Relaxed structures from a DFT study of Mo at the (11-23)[1-100] symmetric tilt grain boundary in hcp Ru

They can include metastable forms and reference structures, such as a clean host or a free molecule. Learned potentials proposed many of the starting structures, and made any amorphous part.

A periodic cell (MoRu155), relaxed in r2SCAN with the first 21 atoms held:
156
Lattice="7.0255 -5.8839 0 7.0255 5.8839 0 0 0 26.038" pbc="T T T"
Ru 4.684 -3.165 0
Ru 9.367 -3.165 0
Ru 7.025 2.719 0
Ru 1.209 0.243 0.578
Ru 5.892 0.243 0.578
Ru 10.576 0.243 0.578
Ru 6.915 -2.147 1.208
Ru 4.573 3.737 1.208
Ru 9.257 3.737 1.208
Ru 6.079 -4.632 1.687
Ru 3.737 1.252 1.687
Ru 8.42 1.252 1.687
Ru 7.972 -4.632 24.351
Ru 5.631 1.252 24.351
Ru 10.314 1.252 24.351
Ru 7.135 -2.147 24.83
Ru 4.794 3.737 24.83
Ru 9.478 3.737 24.83
Ru 3.475 0.243 25.46
Ru 8.159 0.243 25.46
Ru 12.842 0.243 25.46
Ru 4.515 -1.291 2.033
Ru 9.2 -1.292 2.033
Ru 6.857 4.593 2.032
Ru 8.399 -3.757 2.559
Ru 6.057 2.127 2.558
Ru 10.741 2.126 2.558
Ru 2.164 -0.331 3.079
Ru 6.848 -0.331 3.08
Ru 11.532 -0.331 3.079
Ru 6.058 -2.786 3.594
Ru 3.717 3.098 3.595
Ru 8.4 3.098 3.595
Ru 6.856 -5.276 4.077
Ru 4.515 0.608 4.077
Ru 9.198 0.608 4.077
Ru 3.721 -1.874 4.54
Ru 8.405 -1.875 4.54
Ru 6.064 4.009 4.54
Ru 2.158 1.542 5.031
Ru 6.842 1.541 5.031
Ru 11.525 1.543 5.031
Ru 1.382 -0.926 5.527
Ru 6.066 -0.926 5.526
Ru 10.749 -0.927 5.527
Ru 6.849 -3.405 6.015
Ru 4.506 2.481 6.018
Ru 9.19 2.479 6.018
Ru 3.716 0.001 6.506
Ru 8.398 0 6.507
Ru 13.083 -0.001 6.505
Ru 4.505 -2.479 6.995
Ru 9.188 -2.479 6.999
Ru 6.848 3.404 7
Ru 1.379 0.925 7.486
Ru 6.063 0.927 7.487
Ru 10.746 0.926 7.487
Ru 2.153 -1.543 7.981
Ru 6.839 -1.541 7.983
Ru 11.519 -1.545 7.98
Ru 6.054 -4.009 8.465
Ru 3.716 1.869 8.476
Ru 8.398 1.87 8.477
Ru 4.505 -0.606 8.939
Ru 9.188 -0.611 8.935
Ru 6.851 5.273 8.937
Ru 3.709 -3.094 9.415
Ru 8.392 -3.101 9.423
Ru 6.053 2.787 9.418
Ru 2.157 0.328 9.937
Ru 6.835 0.327 9.94
Ru 11.526 0.33 9.934
Ru 6.042 -2.135 10.465
Ru 10.731 -2.127 10.459
Ru 8.391 3.754 10.459
Ru 6.842 -4.608 10.956
Ru 4.506 1.291 10.965
Ru 9.186 1.288 10.984
Ru 3.722 -1.253 11.336
Ru 8.395 -1.254 11.339
Ru 6.061 4.633 11.333
Ru 4.547 -3.743 11.805
Ru 9.247 -3.731 11.814
Ru 6.91 2.157 11.81
Ru 10.574 -0.253 12.429
Ru 1.203 -0.245 12.437
Ru 5.894 -0.231 12.431
Mo 7.023 -2.776 13.019
Ru 4.682 3.15 13.019
Ru 9.36 3.151 13.018
Ru 3.473 -0.258 13.612
Ru 12.842 -0.252 13.606
Ru 8.151 -0.238 13.611
Ru 4.799 -3.737 14.224
Ru 9.498 -3.749 14.235
Ru 7.135 2.151 14.229
Ru 5.65 -1.258 14.7
Ru 10.322 -1.257 14.703
Ru 7.982 4.629 14.707
Ru 7.202 -4.612 15.084
Ru 4.858 1.285 15.055
Ru 9.538 1.288 15.072
Ru 3.316 -2.13 15.581
Ru 8.005 -2.138 15.576
Ru 5.655 3.752 15.581
Ru 2.519 0.327 16.106
Ru 7.21 0.324 16.1
Ru 11.888 0.325 16.103
Ru 5.653 -3.103 16.615
Ru 10.336 -3.097 16.623
Ru 7.992 2.785 16.62
Ru 4.858 -0.613 17.103
Ru 9.54 -0.608 17.101
Ru 7.195 5.27 17.103
Ru 7.991 -4.011 17.574
Ru 5.648 1.867 17.562
Ru 10.33 1.867 17.562
Ru 2.526 -1.549 18.059
Ru 7.207 -1.545 18.056
Ru 11.893 -1.546 18.058
Ru 3.301 0.923 18.552
Ru 7.983 0.924 18.551
Ru 12.667 0.923 18.552
Ru 4.859 -2.482 19.04
Ru 9.542 -2.482 19.044
Ru 7.2 3.401 19.039
Ru 0.966 -0.003 19.534
Ru 5.65 -0.001 19.531
Ru 10.332 -0.001 19.532
Ru 7.199 -3.408 20.023
Ru 4.857 2.476 20.021
Ru 9.542 2.478 20.02
Ru 3.299 -0.929 20.511
Ru 7.982 -0.929 20.513
Ru 12.667 -0.929 20.511
Ru 2.524 1.541 21.007
Ru 7.207 1.539 21.008
Ru 11.891 1.541 21.006
Ru 5.645 -1.875 21.499
Ru 10.329 -1.874 21.5
Ru 7.987 4.008 21.499
Ru 7.194 -5.277 21.961
Ru 4.852 0.607 21.961
Ru 9.535 0.607 21.961
Ru 7.992 -2.785 22.444
Ru 5.65 3.098 22.444
Ru 10.334 3.098 22.444
Ru 2.519 -0.332 22.959
Ru 7.204 -0.332 22.959
Ru 11.887 -0.332 22.96
Ru 5.652 -3.758 23.479
Ru 3.31 2.125 23.48
Ru 7.994 2.127 23.481
Ru 4.851 -1.293 24.008
Ru 9.535 -1.293 24.009
Ru 7.194 4.592 24.009

A periodic cell (MoRu155), relaxed in r2SCAN with the first 21 atoms held:
156
Lattice="7.0255 -5.8839 0 7.0255 5.8839 0 0 0 26.038" pbc="T T T"
Ru 4.684 -3.165 0
Ru 9.367 -3.165 0
Ru 7.025 2.719 0
Ru 1.209 0.243 0.578
Ru 5.892 0.243 0.578
Ru 10.576 0.243 0.578
Ru 6.915 -2.147 1.208
Ru 4.573 3.737 1.208
Ru 9.257 3.737 1.208
Ru 6.079 -4.632 1.687
Ru 3.737 1.252 1.687
Ru 8.42 1.252 1.687
Ru 7.972 -4.632 24.351
Ru 5.631 1.252 24.351
Ru 10.314 1.252 24.351
Ru 7.135 -2.147 24.83
Ru 4.794 3.737 24.83
Ru 9.478 3.737 24.83
Ru 3.475 0.243 25.46
Ru 8.159 0.243 25.46
Ru 12.842 0.243 25.46
Ru 4.517 -1.293 2.033
Ru 9.2 -1.293 2.034
Ru 6.858 4.591 2.033
Ru 8.399 -3.759 2.558
Ru 6.057 2.125 2.558
Ru 10.74 2.125 2.558
Ru 2.164 -0.332 3.079
Ru 6.849 -0.334 3.079
Ru 11.532 -0.333 3.08
Ru 6.059 -2.788 3.593
Ru 3.717 3.095 3.595
Ru 8.402 3.097 3.596
Ru 6.856 -5.278 4.077
Ru 4.515 0.605 4.077
Ru 9.199 0.603 4.076
Ru 3.721 -1.877 4.54
Ru 8.405 -1.879 4.54
Ru 6.062 4.004 4.54
Ru 2.159 1.538 5.032
Ru 6.841 1.539 5.032
Ru 11.526 1.536 5.033
Ru 1.381 -0.931 5.524
Ru 6.066 -0.931 5.526
Ru 10.75 -0.931 5.529
Ru 6.85 -3.407 6.016
Ru 4.506 2.475 6.02
Ru 9.191 2.475 6.023
Ru 3.716 -0.005 6.507
Ru 8.4 -0.004 6.508
Ru 13.086 -0.003 6.506
Ru 4.507 -2.485 6.995
Ru 9.193 -2.481 6.996
Ru 6.846 3.397 6.995
Ru 1.381 0.922 7.488
Ru 6.062 0.917 7.483
Ru 10.745 0.918 7.486
Ru 2.151 -1.554 7.977
Ru 6.836 -1.552 7.98
Ru 11.519 -1.553 7.976
Ru 6.059 -4.02 8.474
Ru 3.713 1.862 8.486
Ru 8.4 1.863 8.472
Ru 4.511 -0.616 8.943
Ru 9.19 -0.619 8.946
Ru 6.849 5.273 8.94
Ru 3.71 -3.102 9.416
Ru 8.39 -3.107 9.435
Ru 6.049 2.78 9.421
Ru 2.165 0.309 9.928
Ru 6.841 0.324 9.91
Ru 11.525 0.33 9.929
Ru 6.051 -2.144 10.468
Ru 10.738 -2.134 10.457
Ru 8.391 3.749 10.457
Ru 6.807 -4.626 10.975
Ru 4.5 1.26 10.992
Ru 9.205 1.294 10.982
Ru 3.719 -1.261 11.337
Ru 8.37 -1.222 11.332
Ru 6.055 4.613 11.333
Ru 4.553 -3.747 11.816
Mo 9.261 -3.732 11.839
Ru 6.919 2.132 11.807
Ru 1.207 -0.256 12.418
Ru 5.913 -0.275 12.412
Ru 10.575 -0.271 12.416
Ru 7.036 -2.753 13.017
Ru 9.36 3.155 13.025
Ru 4.716 3.145 13.051
Ru 8.157 -0.254 13.622
Ru 12.84 -0.252 13.597
Ru 3.476 -0.242 13.599
Ru 4.792 -3.735 14.226
Ru 9.492 -3.735 14.249
Ru 7.137 2.149 14.229
Ru 5.643 -1.246 14.703
Ru 10.325 -1.246 14.703
Ru 7.98 4.639 14.709
Ru 7.19 -4.595 15.056
Ru 4.856 1.29 15.064
Ru 9.537 1.294 15.06
Ru 3.315 -2.127 15.582
Ru 7.994 -2.124 15.584
Ru 5.657 3.757 15.588
Ru 2.523 0.327 16.11
Ru 7.205 0.335 16.108
Ru 11.888 0.334 16.102
Ru 5.653 -3.093 16.614
Ru 10.342 -3.083 16.632
Ru 7.994 2.791 16.617
Ru 4.854 -0.608 17.097
Ru 9.537 -0.605 17.099
Ru 7.195 5.279 17.102
Ru 7.989 -4.009 17.565
Ru 5.647 1.876 17.567
Ru 10.33 1.875 17.563
Ru 2.526 -1.54 18.056
Ru 7.209 -1.542 18.057
Ru 11.893 -1.54 18.059
Ru 12.667 0.927 18.55
Ru 3.3 0.927 18.553
Ru 7.984 0.927 18.552
Ru 4.859 -2.476 19.041
Ru 9.541 -2.478 19.045
Ru 7.202 3.406 19.042
Ru 0.966 0.003 19.532
Ru 5.649 0.002 19.531
Ru 10.332 0.003 19.532
Ru 7.199 -3.404 20.02
Ru 4.858 2.48 20.022
Ru 9.541 2.48 20.021
Ru 3.299 -0.926 20.511
Ru 7.982 -0.925 20.511
Ru 12.666 -0.925 20.512
Ru 2.525 1.544 21.007
Ru 7.208 1.545 21.008
Ru 11.891 1.545 21.006
Ru 5.646 -1.872 21.499
Ru 10.329 -1.871 21.5
Ru 7.987 4.012 21.499
Ru 7.193 -5.275 21.961
Ru 4.852 0.61 21.96
Ru 9.535 0.611 21.961
Ru 7.992 -2.784 22.444
Ru 5.65 3.1 22.445
Ru 10.334 3.1 22.445
Ru 2.52 -0.332 22.958
Ru 7.204 -0.331 22.959
Ru 11.887 -0.331 22.959
Ru 5.652 -3.756 23.48
Ru 3.311 2.127 23.48
Ru 7.994 2.128 23.48
Ru 4.851 -1.292 24.008
Ru 9.535 -1.292 24.009
Ru 7.194 4.592 24.008

A periodic cell (MoRu155), relaxed in r2SCAN with the first 21 atoms held:
156
Lattice="7.0255 -5.8839 0 7.0255 5.8839 0 0 0 26.038" pbc="T T T"
Ru 4.684 -3.165 0
Ru 9.367 -3.165 0
Ru 7.025 2.719 0
Ru 1.209 0.243 0.578
Ru 5.892 0.243 0.578
Ru 10.576 0.243 0.578
Ru 6.915 -2.147 1.208
Ru 4.573 3.737 1.208
Ru 9.257 3.737 1.208
Ru 6.079 -4.632 1.687
Ru 3.737 1.252 1.687
Ru 8.42 1.252 1.687
Ru 7.972 -4.632 24.351
Ru 5.631 1.252 24.351
Ru 10.314 1.252 24.351
Ru 7.135 -2.147 24.83
Ru 4.794 3.737 24.83
Ru 9.478 3.737 24.83
Ru 3.475 0.243 25.46
Ru 8.159 0.243 25.46
Ru 12.842 0.243 25.46
Ru 4.517 -1.292 2.035
Ru 9.201 -1.292 2.033
Ru 6.859 4.592 2.033
Ru 8.4 -3.757 2.558
Ru 6.059 2.127 2.558
Ru 10.742 2.127 2.557
Ru 2.167 -0.332 3.08
Ru 6.85 -0.332 3.08
Ru 11.534 -0.332 3.08
Ru 6.062 -2.786 3.595
Ru 3.72 3.098 3.594
Ru 8.402 3.097 3.595
Ru 6.859 -5.274 4.077
Ru 4.518 0.608 4.077
Ru 9.202 0.609 4.077
Ru 3.725 -1.875 4.54
Ru 8.409 -1.875 4.54
Ru 6.066 4.007 4.539
Ru 2.163 1.542 5.031
Ru 6.846 1.542 5.031
Ru 11.529 1.543 5.032
Ru 1.388 -0.926 5.528
Ru 6.07 -0.926 5.528
Ru 10.754 -0.927 5.527
Ru 6.854 -3.404 6.015
Ru 4.512 2.48 6.017
Ru 9.196 2.48 6.016
Ru 3.724 0 6.509
Ru 8.404 0.002 6.507
Ru 13.088 -0.001 6.511
Ru 4.511 -2.48 6.997
Ru 9.191 -2.477 6.996
Ru 6.853 3.406 6.997
Ru 1.385 0.924 7.483
Ru 6.067 0.927 7.489
Ru 10.752 0.924 7.487
Ru 2.161 -1.545 7.983
Ru 6.841 -1.541 7.983
Ru 11.529 -1.546 7.984
Ru 6.065 -4.018 8.469
Ru 3.724 1.874 8.463
Ru 8.409 1.873 8.472
Ru 4.516 -0.611 8.949
Ru 9.196 -0.607 8.94
Ru 6.857 5.274 8.935
Ru 3.719 -3.097 9.425
Ru 8.4 -3.092 9.421
Ru 6.065 2.784 9.427
Ru 2.169 0.336 9.928
Ru 6.852 0.326 9.942
Ru 11.531 0.334 9.929
Ru 8.396 3.76 10.436
Ru 6.058 -2.139 10.455
Ru 10.74 -2.121 10.455
Ru 6.853 -4.599 10.978
Ru 4.502 1.293 10.974
Ru 9.193 1.284 10.984
Ru 3.723 -1.258 11.342
Ru 8.424 -1.262 11.334
Ru 6.058 4.641 11.329
Ru 4.578 -3.735 11.819
Ru 9.257 -3.735 11.813
Ru 6.937 2.177 11.827
Ru 1.216 -0.259 12.41
Ru 10.581 -0.255 12.425
Mo 5.881 -0.231 12.438
Ru 7.012 -2.755 13.004
Ru 4.681 3.132 13.009
Ru 9.352 3.136 13.012
Ru 3.432 -0.268 13.648
Ru 8.123 -0.265 13.623
Ru 12.836 -0.261 13.614
Ru 4.789 -3.742 14.235
Ru 9.476 -3.746 14.228
Ru 7.122 2.137 14.238
Ru 5.649 -1.251 14.712
Ru 10.329 -1.257 14.698
Ru 7.979 4.63 14.703
Ru 7.188 -4.6 15.06
Ru 4.841 1.279 15.063
Ru 9.53 1.282 15.056
Ru 3.301 -2.135 15.579
Ru 7.99 -2.135 15.572
Ru 5.641 3.752 15.577
Ru 2.51 0.325 16.117
Ru 7.202 0.328 16.118
Ru 11.88 0.326 16.105
Ru 5.646 -3.106 16.623
Ru 10.324 -3.098 16.621
Ru 7.989 2.785 16.619
Ru 4.843 -0.609 17.104
Ru 9.529 -0.613 17.096
Ru 7.186 5.27 17.098
Ru 7.982 -4.015 17.566
Ru 5.64 1.87 17.565
Ru 10.322 1.867 17.566
Ru 2.519 -1.546 18.058
Ru 7.202 -1.548 18.056
Ru 11.885 -1.547 18.056
Ru 12.66 0.924 18.549
Ru 3.295 0.922 18.553
Ru 7.977 0.922 18.553
Ru 4.852 -2.484 19.044
Ru 9.536 -2.483 19.042
Ru 7.195 3.402 19.043
Ru 0.959 -0.002 19.531
Ru 5.644 -0.002 19.533
Ru 10.326 -0.001 19.53
Ru 7.194 -3.407 20.021
Ru 4.853 2.477 20.021
Ru 9.535 2.476 20.022
Ru 3.294 -0.929 20.512
Ru 7.978 -0.929 20.511
Ru 12.662 -0.931 20.512
Ru 2.52 1.541 21.008
Ru 7.204 1.541 21.008
Ru 11.888 1.54 21.006
Ru 5.642 -1.875 21.499
Ru 10.326 -1.875 21.499
Ru 7.984 4.009 21.499
Ru 7.19 -5.277 21.961
Ru 4.849 0.607 21.961
Ru 9.532 0.607 21.961
Ru 7.99 -2.786 22.444
Ru 5.647 3.099 22.444
Ru 10.331 3.098 22.444
Ru 2.517 -0.333 22.959
Ru 7.201 -0.333 22.958
Ru 11.885 -0.332 22.959
Ru 5.651 -3.758 23.48
Ru 3.309 2.126 23.481
Ru 7.993 2.126 23.481
Ru 4.85 -1.293 24.008
Ru 9.534 -1.293 24.008
Ru 7.192 4.591 24.008

A periodic cell (MoRu155), relaxed in r2SCAN with the first 21 atoms held:
156
Lattice="7.0255 -5.8839 0 7.0255 5.8839 0 0 0 26.038" pbc="T T T"
Ru 4.684 -3.165 0
Ru 9.367 -3.165 0
Ru 7.025 2.719 0
Ru 1.209 0.243 0.578
Ru 5.892 0.243 0.578
Ru 10.576 0.243 0.578
Ru 6.915 -2.147 1.208
Ru 4.573 3.737 1.208
Ru 9.257 3.737 1.208
Ru 6.079 -4.632 1.687
Ru 3.737 1.252 1.687
Ru 8.42 1.252 1.687
Ru 7.972 -4.632 24.351
Ru 5.631 1.252 24.351
Ru 10.314 1.252 24.351
Ru 7.135 -2.147 24.83
Ru 4.794 3.737 24.83
Ru 9.478 3.737 24.83
Ru 3.475 0.243 25.46
Ru 8.159 0.243 25.46
Ru 12.842 0.243 25.46
Ru 4.518 -1.292 2.033
Ru 9.201 -1.291 2.034
Ru 6.86 4.592 2.033
Ru 8.401 -3.757 2.558
Ru 6.059 2.127 2.558
Ru 10.742 2.126 2.557
Ru 2.166 -0.332 3.081
Ru 6.851 -0.332 3.08
Ru 11.535 -0.331 3.079
Ru 6.062 -2.786 3.596
Ru 3.721 3.098 3.595
Ru 8.403 3.096 3.594
Ru 6.861 -5.275 4.077
Ru 4.519 0.607 4.077
Ru 9.203 0.608 4.076
Ru 3.726 -1.876 4.541
Ru 8.409 -1.875 4.54
Ru 6.068 4.008 4.541
Ru 2.164 1.543 5.029
Ru 6.847 1.541 5.033
Ru 11.531 1.542 5.029
Ru 1.388 -0.928 5.532
Ru 6.072 -0.928 5.529
Ru 10.755 -0.925 5.527
Ru 6.855 -3.406 6.019
Ru 4.512 2.48 6.016
Ru 9.196 2.479 6.021
Ru 3.723 -0.002 6.505
Ru 8.404 0.004 6.506
Ru 13.089 0 6.506
Ru 4.513 -2.483 7
Ru 9.195 -2.48 6.998
Ru 6.857 3.402 6.997
Ru 1.388 0.921 7.483
Ru 6.073 0.924 7.483
Ru 10.756 0.927 7.484
Ru 2.159 -1.545 7.98
Ru 6.85 -1.543 7.99
Ru 11.529 -1.54 7.98
Ru 6.063 -4.012 8.48
Ru 3.725 1.875 8.468
Ru 8.408 1.866 8.484
Ru 4.52 -0.608 8.94
Ru 6.859 5.274 8.942
Ru 9.204 -0.616 8.951
Ru 3.716 -3.095 9.416
Ru 8.396 -3.112 9.417
Ru 6.066 2.797 9.416
Ru 2.17 0.324 9.928
Ru 6.849 0.324 9.937
Ru 11.528 0.328 9.938
Ru 6.058 -2.139 10.459
Ru 10.775 -2.137 10.455
Ru 8.392 3.763 10.457
Ru 6.865 -4.595 10.99
Ru 4.522 1.292 10.963
Ru 9.21 1.31 10.978
Ru 3.725 -1.25 11.339
Ru 6.065 4.634 11.346
Mo 8.4 -1.272 11.372
Ru 9.27 -3.756 11.809
Ru 4.578 -3.729 11.813
Ru 6.922 2.142 11.811
Ru 1.215 -0.262 12.428
Ru 10.598 -0.257 12.413
Ru 5.867 -0.228 12.446
Ru 7.011 -2.743 13.028
Ru 4.673 3.135 13.012
Ru 9.365 3.141 13.023
Ru 3.455 -0.269 13.624
Ru 8.135 -0.254 13.619
Ru 12.841 -0.266 13.627
Ru 4.78 -3.745 14.231
Ru 9.465 -3.744 14.226
Ru 7.129 2.152 14.231
Ru 5.638 -1.252 14.709
Ru 10.311 -1.258 14.698
Ru 7.973 4.63 14.707
Ru 7.189 -4.603 15.068
Ru 4.844 1.282 15.053
Ru 9.53 1.289 15.057
Ru 3.305 -2.131 15.585
Ru 7.989 -2.136 15.583
Ru 5.643 3.751 15.582
Ru 2.512 0.327 16.108
Ru 7.192 0.334 16.113
Ru 11.874 0.324 16.107
Ru 5.641 -3.103 16.616
Ru 10.326 -3.099 16.614
Ru 7.986 2.786 16.617
Ru 4.845 -0.612 17.101
Ru 9.528 -0.61 17.097
Ru 7.186 5.273 17.101
Ru 7.98 -4.015 17.566
Ru 5.636 1.869 17.564
Ru 10.321 1.87 17.566
Ru 2.517 -1.546 18.056
Ru 7.2 -1.548 18.057
Ru 11.884 -1.548 18.056
Ru 3.293 0.924 18.552
Ru 7.977 0.922 18.552
Ru 12.659 0.923 18.552
Ru 4.851 -2.483 19.041
Ru 9.535 -2.482 19.04
Ru 7.192 3.401 19.042
Ru 0.958 -0.002 19.532
Ru 5.642 -0.002 19.531
Ru 10.325 -0.002 19.53
Ru 7.193 -3.407 20.021
Ru 4.852 2.477 20.021
Ru 9.535 2.477 20.021
Ru 3.294 -0.928 20.512
Ru 7.977 -0.929 20.511
Ru 12.661 -0.928 20.511
Ru 2.519 1.541 21.007
Ru 7.203 1.541 21.007
Ru 11.886 1.541 21.006
Ru 5.641 -1.875 21.499
Ru 10.325 -1.875 21.498
Ru 7.983 4.009 21.499
Ru 7.19 -5.277 21.961
Ru 4.848 0.607 21.961
Ru 9.532 0.606 21.96
Ru 7.988 -2.786 22.443
Ru 5.647 3.098 22.444
Ru 10.33 3.098 22.444
Ru 2.517 -0.333 22.959
Ru 7.201 -0.333 22.959
Ru 11.884 -0.333 22.958
Ru 5.651 -3.758 23.48
Ru 3.309 2.126 23.48
Ru 7.993 2.126 23.48
Ru 4.85 -1.293 24.008
Ru 9.534 -1.293 24.007
Ru 7.193 4.591 24.009

A periodic cell (MoRu155), relaxed in r2SCAN with the first 21 atoms held:
156
Lattice="7.0255 -5.8839 0 7.0255 5.8839 0 0 0 26.038" pbc="T T T"
Ru 4.684 -3.165 0
Ru 9.367 -3.165 0
Ru 7.025 2.719 0
Ru 1.209 0.243 0.578
Ru 5.892 0.243 0.578
Ru 10.576 0.243 0.578
Ru 6.915 -2.147 1.208
Ru 4.573 3.737 1.208
Ru 9.257 3.737 1.208
Ru 6.079 -4.632 1.687
Ru 3.737 1.252 1.687
Ru 8.42 1.252 1.687
Ru 7.972 -4.632 24.351
Ru 5.631 1.252 24.351
Ru 10.314 1.252 24.351
Ru 7.135 -2.147 24.83
Ru 4.794 3.737 24.83
Ru 9.478 3.737 24.83
Ru 3.475 0.243 25.46
Ru 8.159 0.243 25.46
Ru 12.842 0.243 25.46
Ru 4.517 -1.292 2.032
Ru 9.2 -1.292 2.033
Ru 6.859 4.591 2.033
Ru 8.399 -3.758 2.558
Ru 6.058 2.126 2.559
Ru 10.742 2.127 2.558
Ru 2.165 -0.332 3.08
Ru 6.85 -0.333 3.08
Ru 11.532 -0.332 3.08
Ru 6.059 -2.786 3.593
Ru 3.718 3.096 3.595
Ru 8.401 3.097 3.595
Ru 6.858 -5.278 4.077
Ru 4.516 0.606 4.079
Ru 9.199 0.606 4.077
Ru 3.722 -1.877 4.538
Ru 8.406 -1.877 4.542
Ru 6.064 4.007 4.537
Ru 2.159 1.539 5.032
Ru 6.843 1.539 5.037
Ru 11.528 1.542 5.031
Ru 1.384 -0.93 5.529
Ru 6.069 -0.931 5.531
Ru 10.754 -0.927 5.526
Ru 6.854 -3.405 6.016
Ru 4.509 2.475 6.016
Ru 9.193 2.477 6.018
Ru 3.718 -0.004 6.51
Ru 8.4 -0.005 6.508
Ru 13.087 -0.002 6.51
Ru 4.503 -2.477 6.994
Ru 9.191 -2.483 6.993
Ru 6.849 3.397 6.995
Ru 1.38 0.923 7.491
Ru 6.068 0.92 7.485
Ru 10.749 0.925 7.484
Ru 6.84 -1.554 7.992
Ru 2.156 -1.548 7.989
Ru 11.524 -1.544 7.981
Ru 6.063 -4.023 8.474
Ru 3.719 1.869 8.474
Ru 8.403 1.867 8.479
Ru 4.512 -0.611 8.934
Ru 9.19 -0.606 8.936
Ru 6.859 5.266 8.942
Ru 3.716 -3.102 9.43
Ru 8.403 -3.105 9.42
Ru 6.055 2.78 9.42
Ru 2.16 0.32 9.93
Ru 6.85 0.33 9.929
Ru 11.515 0.326 9.923
Ru 10.737 -2.132 10.45
Ru 6.05 -2.118 10.457
Ru 8.39 3.754 10.472
Mo 6.834 -4.607 11.025
Ru 4.521 1.284 10.981
Ru 9.191 1.28 10.99
Ru 3.713 -1.251 11.34
Ru 8.405 -1.267 11.335
Ru 6.046 4.614 11.332
Ru 4.558 -3.746 11.815
Ru 9.288 -3.729 11.821
Ru 6.913 2.132 11.817
Ru 5.892 -0.262 12.427
Ru 10.585 -0.263 12.411
Ru 1.211 -0.238 12.423
Ru 7.038 -2.73 13.041
Ru 4.681 3.13 13.033
Ru 9.382 3.144 13.059
Ru 3.466 -0.253 13.615
Ru 8.154 -0.253 13.61
Ru 12.825 -0.275 13.619
Ru 4.801 -3.735 14.231
Ru 9.473 -3.735 14.239
Ru 7.136 2.148 14.229
Ru 5.642 -1.242 14.71
Ru 10.324 -1.248 14.702
Ru 7.983 4.632 14.703
Ru 7.191 -4.601 15.051
Ru 4.851 1.286 15.06
Ru 9.537 1.291 15.054
Ru 3.314 -2.131 15.582
Ru 7.992 -2.126 15.587
Ru 5.651 3.752 15.584
Ru 2.518 0.33 16.11
Ru 7.203 0.333 16.107
Ru 11.886 0.33 16.105
Ru 5.65 -3.094 16.617
Ru 10.334 -3.095 16.619
Ru 7.993 2.788 16.618
Ru 4.85 -0.607 17.102
Ru 9.535 -0.609 17.1
Ru 7.192 5.274 17.099
Ru 7.985 -4.012 17.562
Ru 5.645 1.873 17.565
Ru 10.328 1.873 17.564
Ru 2.523 -1.544 18.056
Ru 7.206 -1.544 18.057
Ru 11.89 -1.544 18.058
Ru 3.297 0.927 18.552
Ru 7.982 0.926 18.551
Ru 12.665 0.925 18.551
Ru 4.857 -2.48 19.041
Ru 9.539 -2.479 19.041
Ru 7.198 3.405 19.042
Ru 0.963 0.002 19.532
Ru 5.646 0.001 19.532
Ru 10.33 0.001 19.532
Ru 7.197 -3.405 20.021
Ru 4.856 2.479 20.021
Ru 9.539 2.479 20.021
Ru 3.298 -0.927 20.511
Ru 7.981 -0.927 20.512
Ru 12.665 -0.926 20.511
Ru 2.523 1.543 21.006
Ru 7.206 1.543 21.006
Ru 11.89 1.543 21.006
Ru 5.644 -1.873 21.499
Ru 10.327 -1.873 21.499
Ru 7.986 4.011 21.499
Ru 7.193 -5.275 21.961
Ru 4.851 0.609 21.961
Ru 9.534 0.609 21.961
Ru 7.991 -2.785 22.444
Ru 5.649 3.099 22.444
Ru 10.333 3.099 22.444
Ru 2.519 -0.332 22.959
Ru 7.203 -0.331 22.959
Ru 11.886 -0.332 22.958
Ru 5.651 -3.757 23.48
Ru 3.309 2.127 23.48
Ru 7.993 2.127 23.48
Ru 4.851 -1.292 24.008
Ru 9.535 -1.292 24.008
Ru 7.193 4.592 24.008
